Relaxed structures from a DFT study of a single Cu adatom on Ta(110) with Ti in a quarter of its top layer

They can include metastable forms and reference structures, such as a clean host or a free molecule. Learned potentials proposed many of the starting structures, and made any amorphous part.

A clean slab (Ta60Ti4), relaxed in r2SCAN+rVV10 with the first 32 atoms held:
64
Lattice="11.4114 0 0 -3.8038 10.7588 0 0 0 22.5" pbc="T T F"
Ta 0 0 2
Ta 2.853 0 2
Ta 5.706 0 2
Ta 8.559 0 2
Ta -0.951 2.689 2
Ta 1.902 2.689 2
Ta 4.755 2.689 2
Ta 7.607 2.689 2
Ta -1.902 5.379 2
Ta 0.951 5.379 2
Ta 3.804 5.379 2
Ta 6.657 5.379 2
Ta -2.853 8.069 2
Ta 0 8.069 2
Ta 2.853 8.069 2
Ta 5.706 8.069 2
Ta 0.951 1.344 4.329
Ta 3.804 1.344 4.329
Ta 6.657 1.344 4.329
Ta 9.509 1.344 4.329
Ta 0 4.034 4.329
Ta 2.853 4.034 4.329
Ta 5.706 4.034 4.329
Ta 8.559 4.034 4.329
Ta -0.951 6.724 4.329
Ta 1.902 6.724 4.329
Ta 4.755 6.724 4.329
Ta 7.607 6.724 4.329
Ta -1.902 9.414 4.329
Ta 0.951 9.414 4.329
Ta 3.804 9.414 4.329
Ta 6.657 9.414 4.329
Ta 2.849 0.002 6.635
Ta 8.555 0.002 6.635
Ta -0.947 2.687 6.635
Ta 4.758 2.687 6.635
Ta 0.947 5.382 6.635
Ta 6.653 5.382 6.635
Ta -2.849 8.066 6.635
Ta 2.856 8.066 6.635
Ta 1.909 2.7 6.655
Ta 7.615 2.7 6.655
Ta 3.796 5.368 6.655
Ta 9.502 5.369 6.655
Ta 0.007 8.079 6.655
Ta 5.713 8.079 6.655
Ta 1.894 10.748 6.655
Ta 7.6 10.748 6.655
Ta 3.804 1.344 8.834
Ta 9.509 1.345 8.834
Ta 0 4.034 8.834
Ta 5.706 4.034 8.834
Ta 1.902 6.724 8.834
Ta 7.607 6.724 8.834
Ta -1.902 9.414 8.834
Ta 3.804 9.414 8.834
Ti 0.951 1.344 8.922
Ti 6.657 1.344 8.923
Ta 2.853 4.034 8.878
Ta 8.559 4.034 8.878
Ti -0.951 6.724 8.923
Ti 4.755 6.724 8.922
Ta 0.951 9.414 8.878
Ta 6.657 9.414 8.878

A clean slab (Ta60Ti4), relaxed in PBEsol with the first 32 atoms held:
64
Lattice="11.3674 0 0 -3.7891 10.7173 0 0 0 22.4132" pbc="T T F"
Ta 0 0 1.992
Ta 2.842 0 1.992
Ta 5.684 0 1.992
Ta 8.525 0 1.992
Ta -0.948 2.679 1.992
Ta 1.894 2.679 1.992
Ta 4.736 2.679 1.992
Ta 7.578 2.679 1.992
Ta -1.895 5.358 1.992
Ta 0.947 5.358 1.992
Ta 3.789 5.358 1.992
Ta 6.631 5.358 1.992
Ta -2.842 8.038 1.992
Ta 0 8.038 1.992
Ta 2.842 8.038 1.992
Ta 5.684 8.038 1.992
Ta 0.947 1.339 4.313
Ta 3.789 1.339 4.313
Ta 6.631 1.339 4.313
Ta 9.473 1.339 4.313
Ta 0 4.019 4.313
Ta 2.842 4.019 4.313
Ta 5.684 4.019 4.313
Ta 8.525 4.019 4.313
Ta -0.947 6.698 4.313
Ta 1.894 6.698 4.313
Ta 4.736 6.698 4.313
Ta 7.578 6.698 4.313
Ta -1.895 9.377 4.313
Ta 0.947 9.377 4.313
Ta 3.789 9.377 4.313
Ta 6.631 9.377 4.313
Ta 2.835 0.004 6.615
Ta 8.519 0.004 6.615
Ta -0.941 2.674 6.615
Ta 1.899 2.685 6.621
Ta 4.743 2.674 6.615
Ta 7.582 2.685 6.621
Ta 0.94 5.363 6.615
Ta 3.785 5.352 6.621
Ta 6.624 5.363 6.615
Ta 9.468 5.352 6.621
Ta -2.835 8.033 6.615
Ta 0.004 8.044 6.621
Ta 2.849 8.033 6.615
Ta 5.688 8.044 6.621
Ta 1.89 10.711 6.621
Ta 7.574 10.711 6.621
Ti 0.947 1.339 8.829
Ta 3.789 1.339 8.806
Ti 6.631 1.339 8.829
Ta 9.473 1.339 8.806
Ta 0 4.019 8.806
Ta 2.842 4.019 8.826
Ta 5.684 4.019 8.806
Ta 8.525 4.019 8.826
Ti -0.947 6.698 8.829
Ta 1.894 6.698 8.806
Ti 4.736 6.698 8.829
Ta 7.578 6.698 8.806
Ta -1.895 9.377 8.806
Ta 0.947 9.377 8.826
Ta 3.789 9.377 8.806
Ta 6.631 9.377 8.826

A clean slab (Ta60Ti4), relaxed in RPBE with the first 32 atoms held:
64
Lattice="11.5673 0 0 -3.8558 10.9058 0 0 0 22.8073" pbc="T T F"
Ta 0 0 2.027
Ta 2.892 0 2.027
Ta 5.784 0 2.027
Ta 8.675 0 2.027
Ta -0.964 2.726 2.027
Ta 1.928 2.726 2.027
Ta 4.819 2.726 2.027
Ta 7.711 2.726 2.027
Ta -1.928 5.453 2.027
Ta 0.964 5.453 2.027
Ta 3.856 5.453 2.027
Ta 6.747 5.453 2.027
Ta -2.892 8.179 2.027
Ta 0 8.179 2.027
Ta 2.892 8.179 2.027
Ta 5.784 8.179 2.027
Ta 0.964 1.363 4.388
Ta 3.856 1.363 4.388
Ta 6.747 1.363 4.388
Ta 9.639 1.363 4.388
Ta 0 4.089 4.388
Ta 2.892 4.089 4.388
Ta 5.784 4.089 4.388
Ta 8.675 4.089 4.388
Ta -0.964 6.816 4.388
Ta 1.928 6.816 4.388
Ta 4.82 6.816 4.388
Ta 7.711 6.816 4.388
Ta -1.928 9.542 4.388
Ta 0.964 9.542 4.388
Ta 3.856 9.542 4.388
Ta 6.747 9.542 4.388
Ta 2.884 0.005 6.734
Ta 8.667 0.005 6.734
Ta -0.956 2.72 6.734
Ta 1.934 2.735 6.739
Ta 4.828 2.72 6.734
Ta 7.718 2.735 6.739
Ta 3.849 5.443 6.739
Ta 9.633 5.443 6.739
Ta 0.956 5.458 6.734
Ta 6.739 5.458 6.734
Ta -2.884 8.173 6.734
Ta 0.006 8.188 6.739
Ta 2.9 8.173 6.734
Ta 5.79 8.188 6.739
Ta 1.921 10.896 6.739
Ta 7.705 10.896 6.739
Ti 0.964 1.363 8.981
Ta 3.856 1.363 8.955
Ti 6.747 1.363 8.981
Ta 9.639 1.363 8.955
Ta 0 4.089 8.955
Ta 2.892 4.089 8.978
Ta 5.784 4.089 8.955
Ta 8.675 4.089 8.978
Ti -0.964 6.816 8.981
Ta 1.928 6.816 8.955
Ti 4.82 6.816 8.981
Ta 7.711 6.816 8.955
Ta -1.928 9.542 8.955
Ta 0.964 9.542 8.978
Ta 3.856 9.542 8.955
Ta 6.747 9.542 8.978
